Relaxed structures: Pm-3m CsPbBr3(110) on Pm-3m BaZrO3(110)

1 cell of CsPbBr3(110) on 2 of BaZrO3(110), with [001] along [1-10]; the film is strained by +0.9% and +0.9% in the plane and −0.5% along its normal. The learned potential PET-MAD placed the film on the substrate, for up to three pairs of terminations. DFT then relaxed up to 6 Å on each side of the interface, with the rest of the substrate held and the rest of the film rigid, and the same atoms of each slab alone.

The interface (14 Ba, 15 Br, 5 Cs, 42 O, 5 Pb and 14 Zr atoms), relaxed in r2SCAN+rVV10:
95
Lattice="0 5.9322 0 -8.3894 0 0 0 0 53.76" pbc="T T F"
O -6.289 4.788 6.827
O -2.095 4.788 6.827
Ba -8.388 0.053 7.822
Ba -4.193 0.053 7.822
O -8.386 2.798 7.769
O -4.192 2.798 7.769
Zr -6.291 3.191 7.894
Zr -2.096 3.191 7.894
O -6.291 1.334 9.216
O -2.096 1.334 9.216
O -6.294 4.259 9.541
O -2.099 4.259 9.541
Zr -6.292 0.036 10.825
Zr -2.097 0.036 10.825
O -4.194 5.914 10.824
O 0.001 5.914 10.824
Ba -4.194 2.973 10.871
Ba 0.001 2.973 10.871
O -6.292 1.483 12.323
O -2.097 1.483 12.323
O -6.292 4.449 12.323
O -2.097 4.449 12.323
Ba -4.195 0 13.806
Ba 0 0 13.806
Zr -6.292 2.966 13.806
O -4.195 2.966 13.806
Zr -2.097 2.966 13.806
O 0 2.966 13.806
O -6.292 1.483 15.29
O -2.097 1.483 15.29
O -6.292 4.449 15.29
O -2.097 4.449 15.29
Zr -6.292 0 16.773
O -4.195 0 16.773
Zr -2.097 0 16.773
O 0 0 16.773
Ba -4.195 2.966 16.773
Ba 0 2.966 16.773
O -6.292 1.483 18.256
O -2.097 1.483 18.256
O -6.292 4.449 18.256
O -2.097 4.449 18.256
Ba -4.195 0 19.739
Ba 0 0 19.739
Zr -6.292 2.966 19.739
O -4.195 2.966 19.739
Zr -2.097 2.966 19.739
O 0 2.966 19.739
O -6.292 1.483 21.222
O -2.097 1.483 21.222
O -6.292 4.449 21.222
O -2.097 4.449 21.222
Zr -6.284 0.014 22.7
Zr -2.106 0.014 22.7
O 0 0.05 22.721
Ba -4.195 2.976 22.713
Ba 0 2.981 22.675
O -4.195 5.864 22.66
O -6.311 4.356 24.103
O -2.079 4.355 24.103
O -6.135 1.331 24.303
O -2.255 1.331 24.303
O 0 2.682 25.381
Ba -4.195 0.015 25.63
Ba 0 0.015 25.622
Zr -6.322 3.047 25.642
Zr -2.068 3.047 25.643
O -4.195 3.098 25.681
O -6.763 4.379 27.009
O -1.627 4.379 27.008
Br -6.269 1.346 27.953
Br -2.122 1.346 27.952
Pb 0.001 3.737 28.61
Cs -4.194 4.19 28.903
Br -6.612 4.346 31.229
Br -1.784 4.332 31.237
Br -4.199 1.339 33.124
Cs -0.004 1.339 33.124
Pb -4.199 4.305 33.124
Br -6.296 4.305 35.192
Br -2.102 4.305 35.192
Cs -4.199 1.339 37.26
Br -0.004 1.339 37.26
Pb -0.004 4.305 37.26
Br -6.296 4.305 39.327
Br -2.102 4.305 39.327
Br -4.199 1.339 41.395
Cs -0.004 1.339 41.395
Pb -4.199 4.305 41.395
Br -6.78 4.301 43.076
Br -2.348 4.303 43.698
Cs -4.251 1.341 45.104
Br -8.232 1.332 45.242
Pb -8.025 4.303 45.611
Br -5.522 4.304 46.843

The strained slab of Pm-3m CsPbBr3(110) alone (15 Br, 5 Cs and 5 Pb atoms), relaxed in r2SCAN+rVV10:
25
Lattice="0 5.9322 0 -8.3894 0 0 0 0 33.6" pbc="T T F"
Br -5.531 4.143 7.215
Pb -8.035 4.141 8.446
Br -8.236 1.171 8.817
Cs -4.264 1.179 8.957
Br -2.358 4.14 10.362
Br -6.788 4.139 10.981
Br -4.208 1.177 12.666
Cs -0.014 1.177 12.666
Pb -4.208 4.143 12.666
Br -6.306 4.143 14.734
Br -2.111 4.143 14.734
Cs -4.208 1.177 16.802
Br -0.014 1.177 16.802
Pb -0.014 4.143 16.802
Br -6.306 4.143 18.869
Br -2.111 4.143 18.869
Br -4.208 1.177 20.937
Cs -0.014 1.177 20.937
Pb -4.208 4.143 20.937
Br -6.789 4.139 22.618
Br -2.357 4.14 23.24
Cs -4.26 1.178 24.646
Br -8.241 1.17 24.784
Pb -8.035 4.14 25.154
Br -5.531 4.142 26.385
